Relaxed structures from a DFT study of GaN (P63mc); wurtzite structure, in tension along [10-11]

They can include metastable forms, forms that only their symmetry keeps from distorting, and reference structures, such as a clean host or a free molecule. Many lattices were held, and may come from another functional.

The crystal (GaN), relaxed in r2SCAN with its tensile strain held at 1% and its other strains free:
{"group": "Cm", "cell": {"a": 5.542, "b": 3.181, "c": 5.206, "beta": 90.76}, "sites": [["Ga", "2a", 0.1669, 0.5, 0.5003], ["Ga", "2a", 0.3341, 0, 0.0003], ["N", "2a", 0.1657, 0.5, 0.8766], ["N", "2a", 0.3333, 0, 0.3767]]}

The crystal (GaN), relaxed in r2SCAN with its tensile strain held at 2.5% and its other strains free:
{"group": "Cm", "cell": {"a": 5.573, "b": 3.172, "c": 5.23, "beta": 91.9}, "sites": [["Ga", "2a", 0.1674, 0.5, 0.5006], ["Ga", "2a", 0.335, 0, 0.0006], ["N", "2a", 0.1643, 0.5, 0.8763], ["N", "2a", 0.3333, 0, 0.3764]]}

The crystal (GaN), relaxed in r2SCAN with its tensile strain held at 5% and its other strains free:
{"group": "Cm", "cell": {"a": 5.623, "b": 3.158, "c": 5.272, "beta": 93.77}, "sites": [["Ga", "2a", 0.168, 0.5, 0.5009], ["Ga", "2a", 0.3365, 0, 0.0012], ["N", "2a", 0.1627, 0.5, 0.8757], ["N", "2a", 0.3328, 0, 0.3762]]}

The crystal (GaN), relaxed in r2SCAN with its tensile strain held at 7.5% and its other strains free:
{"group": "Cm", "cell": {"a": 5.67, "b": 3.147, "c": 5.321, "beta": 95.62}, "sites": [["Ga", "2a", 0.1685, 0.5, 0.5014], ["Ga", "2a", 0.3378, 0, 0.0017], ["N", "2a", 0.1617, 0.5, 0.8751], ["N", "2a", 0.332, 0, 0.3757]]}

The crystal (GaN), relaxed in r2SCAN with its tensile strain held at 10% and its other strains free:
{"group": "Cm", "cell": {"a": 5.715, "b": 3.14, "c": 5.376, "beta": 97.41}, "sites": [["Ga", "2a", 0.1696, 0.5, 0.5018], ["Ga", "2a", 0.338, 0, 0.0025], ["N", "2a", 0.1611, 0.5, 0.8743], ["N", "2a", 0.3313, 0, 0.3754]]}

The crystal (GaN), relaxed in r2SCAN with its tensile strain held at 12.5% and its other strains free:
{"group": "Cm", "cell": {"a": 5.757, "b": 3.135, "c": 5.437, "beta": 99.18}, "sites": [["Ga", "2a", 0.1708, 0.5, 0.5023], ["Ga", "2a", 0.3377, 0, 0.0034], ["N", "2a", 0.1611, 0.5, 0.8733], ["N", "2a", 0.3304, 0, 0.3751]]}

The crystal (GaN), relaxed in r2SCAN with its tensile strain held at 15% and its other strains free:
{"group": "Cm", "cell": {"a": 5.797, "b": 3.133, "c": 5.501, "beta": 100.93}, "sites": [["Ga", "2a", 0.1711, 0.5, 0.5026], ["Ga", "2a", 0.338, 0, 0.0047], ["N", "2a", 0.1628, 0.5, 0.8718], ["N", "2a", 0.3282, 0, 0.375]]}

The crystal (GaN), relaxed in r2SCAN with its tensile strain held at 18.75% and its other strains free:
{"group": "Cm", "cell": {"a": 5.878, "b": 3.137, "c": 5.579, "beta": 103.5}, "sites": [["Ga", "2a", 0.1748, 0.5, 0.5031], ["Ga", "2a", 0.3297, 0, 0.009], ["N", "2a", 0.1684, 0.5, 0.867], ["N", "2a", 0.3271, 0, 0.3749]]}

The crystal (GaN), relaxed in r2SCAN with its tensile strain held at 17.5% and its other strains free:
{"group": "Cm", "cell": {"a": 5.847, "b": 3.135, "c": 5.555, "beta": 102.67}, "sites": [["Ga", "2a", 0.1731, 0.5, 0.503], ["Ga", "2a", 0.3342, 0, 0.0069], ["N", "2a", 0.1656, 0.5, 0.8693], ["N", "2a", 0.3271, 0, 0.3748]]}

The crystal (GaN), relaxed in PBEsol with its tensile strain held at 1% and its other strains free:
{"group": "Cm", "cell": {"a": 5.539, "b": 3.179, "c": 5.204, "beta": 90.77}, "sites": [["Ga", "2a", 0.167, 0.5, 0.5003], ["Ga", "2a", 0.334, 0, 0.0003], ["N", "2a", 0.1656, 0.5, 0.8766], ["N", "2a", 0.3334, 0, 0.3767]]}

The crystal (GaN), relaxed in PBEsol with its tensile strain held at 2.5% and its other strains free:
{"group": "Cm", "cell": {"a": 5.569, "b": 3.17, "c": 5.228, "beta": 91.91}, "sites": [["Ga", "2a", 0.1675, 0.5, 0.5006], ["Ga", "2a", 0.335, 0, 0.0007], ["N", "2a", 0.1642, 0.5, 0.8763], ["N", "2a", 0.3333, 0, 0.3764]]}

The crystal (GaN), relaxed in PBEsol with its tensile strain held at 5% and its other strains free:
{"group": "Cm", "cell": {"a": 5.618, "b": 3.156, "c": 5.271, "beta": 93.79}, "sites": [["Ga", "2a", 0.1682, 0.5, 0.5011], ["Ga", "2a", 0.3365, 0, 0.0012], ["N", "2a", 0.1625, 0.5, 0.8757], ["N", "2a", 0.3328, 0, 0.376]]}

The crystal (GaN), relaxed in PBEsol with its tensile strain held at 7.5% and its other strains free:
{"group": "Cm", "cell": {"a": 5.666, "b": 3.145, "c": 5.319, "beta": 95.63}, "sites": [["Ga", "2a", 0.169, 0.5, 0.5014], ["Ga", "2a", 0.3376, 0, 0.002], ["N", "2a", 0.1611, 0.5, 0.8748], ["N", "2a", 0.3322, 0, 0.3757]]}

The crystal (GaN), relaxed in PBEsol with its tensile strain held at 10% and its other strains free:
{"group": "Cm", "cell": {"a": 5.712, "b": 3.138, "c": 5.372, "beta": 97.45}, "sites": [["Ga", "2a", 0.1698, 0.5, 0.5016], ["Ga", "2a", 0.3384, 0, 0.0028], ["N", "2a", 0.1607, 0.5, 0.874], ["N", "2a", 0.3312, 0, 0.3756]]}

The crystal (GaN), relaxed in PBEsol with its tensile strain held at 12.5% and its other strains free:
{"group": "Cm", "cell": {"a": 5.753, "b": 3.132, "c": 5.432, "beta": 99.23}, "sites": [["Ga", "2a", 0.1706, 0.5, 0.502], ["Ga", "2a", 0.3387, 0, 0.0038], ["N", "2a", 0.1608, 0.5, 0.873], ["N", "2a", 0.33, 0, 0.3753]]}

The crystal (GaN), relaxed in PBEsol with its tensile strain held at 15% and its other strains free:
{"group": "Cm", "cell": {"a": 5.791, "b": 3.131, "c": 5.495, "beta": 101.01}, "sites": [["Ga", "2a", 0.1712, 0.5, 0.5026], ["Ga", "2a", 0.3386, 0, 0.0045], ["N", "2a", 0.1621, 0.5, 0.872], ["N", "2a", 0.328, 0, 0.375]]}

The crystal (GaN), relaxed in PBEsol with its tensile strain held at 18.75% and its other strains free:
{"group": "Cm", "cell": {"a": 5.863, "b": 3.134, "c": 5.58, "beta": 103.62}, "sites": [["Ga", "2a", 0.1743, 0.5, 0.5034], ["Ga", "2a", 0.3325, 0, 0.0083], ["N", "2a", 0.167, 0.5, 0.8674], ["N", "2a", 0.3262, 0, 0.3749]]}

The crystal (GaN), relaxed in PBEsol with its tensile strain held at 19.69% and its other strains free:
{"group": "Cm", "cell": {"a": 5.878, "b": 3.135, "c": 5.598, "beta": 104.35}, "sites": [["Ga", "2a", 0.1749, 0.5, 0.5037], ["Ga", "2a", 0.3314, 0, 0.0096], ["N", "2a", 0.1689, 0.5, 0.866], ["N", "2a", 0.3248, 0, 0.3747]]}

The crystal (GaN), relaxed in PBEsol with its tensile strain held at 19.38% and its other strains free:
{"group": "Cm", "cell": {"a": 5.877, "b": 3.136, "c": 5.592, "beta": 104.06}, "sites": [["Ga", "2a", 0.1752, 0.5, 0.5037], ["Ga", "2a", 0.3301, 0, 0.0096], ["N", "2a", 0.1688, 0.5, 0.866], ["N", "2a", 0.3259, 0, 0.3747]]}

The crystal (GaN), relaxed in PBEsol with its tensile strain held at 17.5% and its other strains free:
{"group": "Cm", "cell": {"a": 5.833, "b": 3.131, "c": 5.554, "beta": 102.79}, "sites": [["Ga", "2a", 0.1729, 0.5, 0.5031], ["Ga", "2a", 0.3362, 0, 0.0067], ["N", "2a", 0.1647, 0.5, 0.8696], ["N", "2a", 0.3263, 0, 0.3747]]}

The crystal (GaN), relaxed in RPBE with its tensile strain held at 1% and its other strains free:
{"group": "Cm", "cell": {"a": 5.643, "b": 3.239, "c": 5.301, "beta": 90.75}, "sites": [["Ga", "2a", 0.167, 0.5, 0.5002], ["Ga", "2a", 0.3339, 0, 0.0002], ["N", "2a", 0.1657, 0.5, 0.8768], ["N", "2a", 0.3334, 0, 0.3768]]}

The crystal (GaN), relaxed in RPBE with its tensile strain held at 2.5% and its other strains free:
{"group": "Cm", "cell": {"a": 5.675, "b": 3.23, "c": 5.326, "beta": 91.87}, "sites": [["Ga", "2a", 0.1674, 0.5, 0.5004], ["Ga", "2a", 0.3347, 0, 0.0005], ["N", "2a", 0.1645, 0.5, 0.8765], ["N", "2a", 0.3334, 0, 0.3766]]}

The crystal (GaN), relaxed in RPBE with its tensile strain held at 5% and its other strains free:
{"group": "Cm", "cell": {"a": 5.728, "b": 3.218, "c": 5.371, "beta": 93.7}, "sites": [["Ga", "2a", 0.1682, 0.5, 0.5007], ["Ga", "2a", 0.3357, 0, 0.0009], ["N", "2a", 0.1629, 0.5, 0.876], ["N", "2a", 0.3333, 0, 0.3764]]}

The crystal (GaN), relaxed in RPBE with its tensile strain held at 7.5% and its other strains free:
{"group": "Cm", "cell": {"a": 5.778, "b": 3.208, "c": 5.422, "beta": 95.5}, "sites": [["Ga", "2a", 0.1688, 0.5, 0.5011], ["Ga", "2a", 0.3365, 0, 0.0015], ["N", "2a", 0.1619, 0.5, 0.8753], ["N", "2a", 0.3327, 0, 0.3761]]}

The crystal (GaN), relaxed in RPBE with its tensile strain held at 10% and its other strains free:
{"group": "Cm", "cell": {"a": 5.827, "b": 3.203, "c": 5.48, "beta": 97.23}, "sites": [["Ga", "2a", 0.1695, 0.5, 0.5013], ["Ga", "2a", 0.3367, 0, 0.0023], ["N", "2a", 0.1619, 0.5, 0.8744], ["N", "2a", 0.3318, 0, 0.376]]}

The crystal (GaN), relaxed in RPBE with its tensile strain held at 12.5% and its other strains free:
{"group": "Cm", "cell": {"a": 5.874, "b": 3.199, "c": 5.54, "beta": 98.97}, "sites": [["Ga", "2a", 0.1704, 0.5, 0.5014], ["Ga", "2a", 0.3362, 0, 0.0032], ["N", "2a", 0.1625, 0.5, 0.8733], ["N", "2a", 0.3309, 0, 0.3761]]}

The crystal (GaN), relaxed in RPBE with its tensile strain held at 15% and its other strains free:
{"group": "Cm", "cell": {"a": 5.92, "b": 3.197, "c": 5.606, "beta": 100.64}, "sites": [["Ga", "2a", 0.1714, 0.5, 0.5015], ["Ga", "2a", 0.3349, 0, 0.0044], ["N", "2a", 0.164, 0.5, 0.8719], ["N", "2a", 0.3297, 0, 0.3762]]}

The crystal (GaN), relaxed in RPBE with its tensile strain held at 17.5% and its other strains free:
{"group": "Cm", "cell": {"a": 5.992, "b": 3.2, "c": 5.647, "beta": 102.29}, "sites": [["Ga", "2a", 0.1742, 0.5, 0.5026], ["Ga", "2a", 0.3273, 0, 0.0079], ["N", "2a", 0.1689, 0.5, 0.8676], ["N", "2a", 0.3296, 0, 0.3759]]}

The crystal (GaN), relaxed in RPBE with its tensile strain held at 18.12% and its other strains free:
{"group": "Cm", "cell": {"a": 6.019, "b": 3.203, "c": 5.649, "beta": 102.67}, "sites": [["Ga", "2a", 0.1759, 0.5, 0.503], ["Ga", "2a", 0.3227, 0, 0.0098], ["N", "2a", 0.1716, 0.5, 0.8655], ["N", "2a", 0.3299, 0, 0.3757]]}

The crystal (GaN), relaxed in RPBE with its tensile strain held at 16.4% and its other strains free:
{"group": "Cm", "cell": {"a": 5.958, "b": 3.197, "c": 5.63, "beta": 101.57}, "sites": [["Ga", "2a", 0.1729, 0.5, 0.5022], ["Ga", "2a", 0.3313, 0, 0.0061], ["N", "2a", 0.1662, 0.5, 0.8699], ["N", "2a", 0.3296, 0, 0.3758]]}
